Relaxed structures: P63/mmc Ti(10-10) on Pn-3m SiC2N4(100)

10 cells of Ti(10-10) on 3 of SiC2N4(100), with [1-21-6] along [011]; the film is strained by +1.3% and −4.0% in the plane and +1.3% along its normal. The learned potential PET-MAD placed the film on the substrate, for up to three pairs of terminations. DFT then relaxed up to 6 Å on each side of the interface, with the rest of the substrate held and the rest of the film rigid, and the same atoms of each slab alone.

The interface (36 C, 72 N, 18 Si and 100 Ti atoms), relaxed in r2SCAN+rVV10:
226
Lattice="6.6394 6.6394 0 -13.2788 6.6394 0 0 0 44.8" pbc="T T F"
N -0.389 0.354 7.294
N -7.029 6.994 7.294
N -0.389 6.994 7.294
C -0.678 1.147 8.105
C -7.317 7.787 8.105
C -0.678 7.787 8.105
N -0.917 2.094 8.974
N -7.557 8.734 8.974
N -0.917 8.734 8.974
Si -2.165 2.384 9.925
Si -8.804 9.023 9.925
Si -2.165 9.023 9.925
N -10.128 8.054 10.155
N -3.488 8.054 10.155
N 3.151 8.054 10.155
C -11.18 7.904 10.748
C -4.541 7.904 10.748
C 2.099 7.904 10.748
N -2.275 3.817 10.783
N -8.915 10.457 10.783
N -2.275 10.457 10.783
C -8.171 4.778 10.928
C -1.532 4.778 10.928
C -8.171 11.418 10.928
N -7.532 5.762 11.113
N -0.893 5.762 11.113
N 5.747 5.762 11.113
N 1.057 1.089 11.303
N -5.583 7.728 11.303
N 1.057 7.728 11.303
Si -13.224 6.684 12.184
Si -6.585 6.684 12.184
Si 0.055 6.684 12.184
N -0.966 0.966 13.113
N -5.673 5.673 13.113
N 0.966 5.674 13.113
N -7.605 7.605 13.113
N -0.966 7.605 13.113
N -5.673 12.313 13.113
C -1.66 1.66 13.807
C -4.98 4.98 13.807
C 1.66 4.98 13.807
C -8.299 8.299 13.807
C -1.66 8.299 13.807
C -4.98 11.619 13.807
N -2.354 2.354 14.501
N -4.286 4.286 14.501
N 2.354 4.286 14.501
N -8.993 8.993 14.501
N -2.354 8.993 14.501
N -4.286 10.925 14.501
Si -3.32 3.32 15.467
Si 3.32 3.32 15.467
Si -3.32 9.959 15.467
N -4.286 2.354 16.433
N 2.354 2.354 16.433
N -2.354 4.286 16.433
N 4.286 4.286 16.433
N -4.286 8.993 16.433
N -2.354 10.925 16.433
C 1.66 1.66 17.127
C -8.299 4.98 17.127
C -1.66 4.98 17.127
C 4.98 4.98 17.127
C -4.98 8.299 17.127
C 1.66 8.299 17.127
N 0.966 0.966 17.821
N -7.605 5.673 17.821
N -0.966 5.673 17.821
N 5.674 5.674 17.821
N -5.673 7.605 17.821
N 0.966 7.605 17.821
Si 0 0 18.787
Si -6.639 6.639 18.787
Si 0 6.639 18.787
N -0.966 0.966 19.753
N -5.673 5.673 19.753
N 0.966 5.674 19.753
N -7.605 7.605 19.753
N -0.966 7.605 19.753
N -5.673 12.313 19.753
C -1.66 1.66 20.447
C -4.98 4.98 20.447
C 1.66 4.98 20.447
C -8.299 8.299 20.447
C -1.66 8.299 20.447
C -4.98 11.619 20.447
N -2.354 2.354 21.141
N -4.286 4.286 21.141
N 2.354 4.286 21.141
N -8.993 8.993 21.141
N -2.354 8.993 21.141
N -4.286 10.925 21.141
Si -3.082 3.551 22.048
Si -3.531 9.742 22.068
Si -9.817 10.096 22.068
N -1.908 4.666 22.504
N -4.686 8.662 22.65
N -8.616 11.05 22.814
C 5.141 5.537 22.933
C -5.854 8.564 22.983
N 5.641 6.627 23.107
N 1.029 7.836 23.077
N 2.496 2.592 23.18
C -1.617 5.589 23.217
C 1.903 8.647 23.223
N -7.01 8.435 23.325
N -3.834 2.836 23.447
C -8.862 4.956 23.433
N -8.471 6.088 23.366
N -2.678 10.435 23.414
C 1.476 2.366 23.759
N -1.266 6.544 23.889
N 0.43 2.156 24.421
Si -7.682 7.229 24.453
Si 0.358 7.165 24.592
Si -0.557 0.581 24.746
N 1.069 5.522 24.774
N -6.137 6.331 24.84
N -12.354 6.237 25.138
N 3.46 4.676 25.228
C -5.94 11.407 25.207
Ti -8.04 10.535 25.288
N -4.719 10.698 25.33
C 2.242 5.247 25.503
C -5.014 6.81 25.454
N -3.852 6.036 25.633
Ti -2.969 9.824 25.582
Ti -3.912 2.404 25.82
Ti -1.875 6.954 25.831
Ti 0.083 4.151 25.86
Ti -5.533 4.757 26.111
Ti -10.454 5.808 26.08
Ti 4.014 6.369 26.169
Ti 1.447 1.548 26.329
Ti -0.052 8.85 26.635
Ti -6.716 7.353 26.707
Ti -9.121 8.094 26.774
Ti -2.881 4.668 26.949
Ti 1.331 6.507 26.886
Ti -1.463 2.043 27.037
Ti 2.76 3.823 27.003
Ti -5.605 10.059 26.98
Ti -6.739 12.59 26.97
Ti -8.037 4.938 27.18
Ti -4.128 7.471 27.17
Ti -0.808 5.624 28.388
Ti -4.828 3.408 28.479
Ti 0.555 2.985 28.591
Ti -11.25 6.864 28.612
Ti 3.21 7.592 28.648
Ti -2.055 8.329 28.594
Ti 4.621 4.904 28.693
Ti -7.466 9.062 28.716
Ti -3.447 10.759 28.67
Ti -5.977 6.056 28.755
Ti -8.642 6.545 29.381
Ti -0.754 0.663 29.471
Ti -2.103 3.308 29.514
Ti 1.895 5.248 29.481
Ti -3.376 5.866 29.517
Ti 0.542 7.808 29.527
Ti -10.104 9.208 29.533
Ti -7.396 3.87 29.591
Ti -4.808 8.521 29.568
Ti -6.044 11.29 29.604
Ti 1.238 1.573 31.226
Ti -4.073 2.237 31.226
Ti -0.09 4.229 31.226
Ti -5.401 4.893 31.226
Ti -10.713 5.557 31.226
Ti 3.894 6.221 31.226
Ti -1.417 6.885 31.226
Ti -6.729 7.548 31.226
Ti -2.745 9.54 31.226
Ti -8.057 10.204 31.226
Ti -1.417 1.905 32.083
Ti 2.566 3.897 32.083
Ti -2.745 4.561 32.083
Ti -8.057 5.225 32.083
Ti 1.238 6.553 32.083
Ti -4.073 7.216 32.083
Ti -9.385 7.88 32.083
Ti -0.089 9.208 32.083
Ti -5.401 9.872 32.083
Ti -6.729 12.528 32.083
Ti 0.569 2.891 33.782
Ti -4.743 3.555 33.782
Ti 4.553 4.883 33.782
Ti -0.759 5.547 33.782
Ti -6.071 6.211 33.782
Ti -11.382 6.875 33.782
Ti 3.225 7.539 33.782
Ti -2.087 8.203 33.782
Ti -7.398 8.867 33.782
Ti -3.415 10.858 33.782
Ti -0.766 0.569 34.595
Ti -2.094 3.225 34.595
Ti -7.405 3.889 34.595
Ti 1.89 5.217 34.595
Ti -3.421 5.881 34.595
Ti -8.733 6.545 34.595
Ti 0.562 7.873 34.595
Ti -4.749 8.537 34.595
Ti -10.061 9.201 34.595
Ti -6.077 11.192 34.595
Ti 1.23 1.551 36.228
Ti -4.081 2.215 36.228
Ti -0.098 4.206 36.228
Ti -5.409 4.87 36.228
Ti -10.721 5.534 36.228
Ti 3.886 6.198 36.228
Ti -1.425 6.862 36.228
Ti -6.737 7.526 36.228
Ti -2.753 9.518 36.228
Ti -8.065 10.182 36.228
Ti -1.435 1.885 37.037
Ti 2.549 3.877 37.037
Ti -2.763 4.541 37.037
Ti -8.074 5.205 37.037
Ti 1.221 6.533 37.037
Ti -4.091 7.197 37.037
Ti -9.402 7.861 37.037
Ti -0.107 9.188 37.037
Ti -5.419 9.852 37.037
Ti -6.747 12.508 37.037

The slab of Pn-3m SiC2N4(100) alone (36 C, 72 N and 18 Si atoms), relaxed in r2SCAN+rVV10:
126
Lattice="6.6394 6.6394 0 -13.2788 6.6394 0 0 0 33.6" pbc="T T F"
N -0.389 0.354 7.249
N -7.029 6.994 7.249
N -0.389 6.994 7.249
C -0.678 1.147 8.06
C -7.317 7.787 8.06
C -0.678 7.787 8.06
N -0.917 2.094 8.929
N -7.557 8.734 8.929
N -0.917 8.734 8.929
Si -2.165 2.384 9.88
Si -8.804 9.023 9.88
Si -2.165 9.023 9.88
N -10.128 8.054 10.111
N -3.488 8.054 10.111
N 3.151 8.054 10.111
N -2.275 3.817 10.739
C -11.18 7.904 10.703
C -4.541 7.904 10.703
C 2.099 7.904 10.703
N -8.915 10.457 10.739
N -2.275 10.457 10.739
C -8.171 4.778 10.883
C -1.532 4.778 10.883
C -8.171 11.418 10.883
N -7.532 5.762 11.068
N -0.893 5.762 11.068
N 5.747 5.762 11.068
N 1.057 1.089 11.258
N -5.583 7.728 11.258
N 1.057 7.728 11.258
Si -13.224 6.684 12.139
Si -6.585 6.684 12.139
Si 0.055 6.684 12.139
N -0.966 0.966 13.069
N -5.673 5.673 13.069
N 0.966 5.674 13.069
N -7.605 7.605 13.069
N -0.966 7.605 13.069
N -5.673 12.313 13.069
C -1.66 1.66 13.762
C -4.98 4.98 13.762
C 1.66 4.98 13.762
C -8.299 8.299 13.762
C -1.66 8.299 13.762
C -4.98 11.619 13.762
N -2.354 2.354 14.456
N -4.286 4.286 14.456
N 2.354 4.286 14.456
N -8.993 8.993 14.456
N -2.354 8.993 14.456
N -4.286 10.925 14.456
Si -3.32 3.32 15.422
Si 3.32 3.32 15.422
Si -3.32 9.959 15.422
N -4.286 2.354 16.388
N 2.354 2.354 16.388
N -2.354 4.286 16.388
N 4.286 4.286 16.388
N -4.286 8.993 16.388
N -2.354 10.925 16.388
C 1.66 1.66 17.082
C -8.299 4.98 17.082
C -1.66 4.98 17.082
C 4.98 4.98 17.082
C -4.98 8.299 17.082
C 1.66 8.299 17.082
N 0.966 0.966 17.776
N -7.605 5.673 17.776
N -0.966 5.673 17.776
N 5.674 5.674 17.776
N -5.673 7.605 17.776
N 0.966 7.605 17.776
Si 0 0 18.742
Si -6.639 6.639 18.742
Si 0 6.639 18.742
N -0.966 0.966 19.708
N -5.673 5.673 19.708
N 0.966 5.674 19.708
N -7.605 7.605 19.708
N -0.966 7.605 19.708
N -5.673 12.313 19.708
C -1.66 1.66 20.402
C -4.98 4.98 20.402
C 1.66 4.98 20.402
C -8.299 8.299 20.402
C -1.66 8.299 20.402
C -4.98 11.619 20.402
N -2.354 2.354 21.096
N -4.286 4.286 21.096
N 2.354 4.286 21.096
N -8.993 8.993 21.096
N -2.354 8.993 21.096
N -4.286 10.925 21.096
Si -3.029 3.623 21.97
Si -10.223 9.677 21.998
Si -3.239 10.043 22.078
N -1.715 4.631 22.398
N 1.932 1.95 22.64
N -7.448 11.869 22.835
N -6.071 7.59 22.856
C -5.103 8.323 22.925
N -2.27 11.074 22.975
C -8.423 11.154 22.996
C -0.871 5.018 23.138
N -4.161 9.068 23.084
N -9.405 10.488 23.253
N -3.734 2.908 23.362
C -11.866 7.785 23.378
C -8.573 5.447 23.546
C 2.012 8.785 23.536
N 1.076 7.989 23.708
N 0.078 5.347 23.852
N -8.25 6.456 24.134
N -12.401 7.005 24.135
Si 1.234 6.427 24.211
Si -6.707 7.16 24.43
Si -6.867 12.393 24.376
N -3.418 5.585 24.508
C -4.506 5.88 24.867
N 2.549 6.014 25.104
C 3.77 6.214 25.105
N 4.952 6.375 25.149
N -6.962 8.718 25.189
C -6.651 9.875 25.197
N -5.694 6.163 25.261
N -6.341 11.071 25.269

The strained slab of P63/mmc Ti(10-10) alone (100 Ti atoms), relaxed in r2SCAN+rVV10:
100
Lattice="6.6394 6.6394 0 -13.2788 6.6394 0 0 0 24" pbc="T T F"
Ti 1.091 1.187 6.509
Ti -0.23 3.834 6.508
Ti -5.539 4.492 6.507
Ti 3.755 5.821 6.506
Ti -1.56 6.492 6.507
Ti -6.875 7.16 6.508
Ti 2.418 8.495 6.51
Ti -2.891 9.153 6.51
Ti -8.2 9.816 6.51
Ti -4.212 11.798 6.507
Ti -1.55 1.483 7.348
Ti 2.436 3.477 7.343
Ti -2.874 4.142 7.344
Ti -8.185 4.805 7.347
Ti 1.109 6.132 7.35
Ti -4.204 6.795 7.349
Ti -9.517 7.459 7.349
Ti -0.222 8.787 7.345
Ti -5.532 9.451 7.344
Ti -6.857 12.109 7.347
Ti 0.398 2.571 9.009
Ti -4.914 3.236 9.009
Ti 4.381 4.564 9.008
Ti -0.93 5.227 9.009
Ti -6.241 5.891 9.01
Ti -11.553 6.555 9.01
Ti 3.053 7.218 9.01
Ti -2.258 7.882 9.009
Ti -7.569 8.546 9.009
Ti -3.587 10.539 9.008
Ti -2.251 2.888 9.869
Ti 1.733 4.88 9.87
Ti -3.578 5.544 9.87
Ti -8.89 6.208 9.87
Ti 5.717 6.872 9.87
Ti 0.405 7.536 9.87
Ti -4.906 8.2 9.869
Ti -10.218 8.864 9.869
Ti -0.924 10.192 9.869
Ti -6.235 10.856 9.869
Ti 1.06 1.252 11.569
Ti -0.268 3.907 11.569
Ti -5.58 4.571 11.569
Ti 3.715 5.899 11.569
Ti -1.596 6.563 11.569
Ti -6.908 7.227 11.569
Ti 2.388 8.555 11.569
Ti -2.924 9.219 11.569
Ti -8.236 9.883 11.569
Ti -4.252 11.875 11.569
Ti -1.596 1.583 12.426
Ti 2.388 3.575 12.426
Ti -2.924 4.239 12.426
Ti -8.236 4.903 12.426
Ti 1.06 6.231 12.426
Ti -4.252 6.895 12.426
Ti -9.563 7.559 12.426
Ti -0.268 8.887 12.426
Ti -5.58 9.551 12.426
Ti -6.908 12.207 12.426
Ti 0.39 2.57 14.126
Ti -4.921 3.233 14.126
Ti 4.374 4.561 14.126
Ti -0.938 5.225 14.126
Ti -6.249 5.889 14.126
Ti -11.561 6.553 14.126
Ti 3.046 7.217 14.126
Ti -2.266 7.881 14.126
Ti -7.577 8.545 14.126
Ti -3.594 10.537 14.126
Ti -2.272 2.904 14.938
Ti 1.711 4.895 14.938
Ti -3.6 5.559 14.938
Ti -8.912 6.223 14.938
Ti 5.695 6.887 14.938
Ti 0.383 7.551 14.938
Ti -4.928 8.215 14.938
Ti -10.24 8.879 14.938
Ti -0.944 10.207 14.938
Ti -6.256 10.871 14.938
Ti 1.052 1.229 16.571
Ti -0.276 3.885 16.571
Ti -5.588 4.549 16.571
Ti 3.707 5.877 16.571
Ti -1.604 6.541 16.571
Ti -6.916 7.205 16.571
Ti 2.379 8.532 16.571
Ti -2.932 9.196 16.571
Ti -8.244 9.86 16.571
Ti -4.26 11.852 16.571
Ti -1.614 1.564 17.381
Ti 2.37 3.555 17.381
Ti -2.942 4.219 17.381
Ti -8.253 4.883 17.381
Ti 1.042 6.211 17.381
Ti -4.27 6.875 17.381
Ti -9.581 7.539 17.381
Ti -0.286 8.867 17.381
Ti -5.597 9.531 17.381
Ti -6.925 12.187 17.381
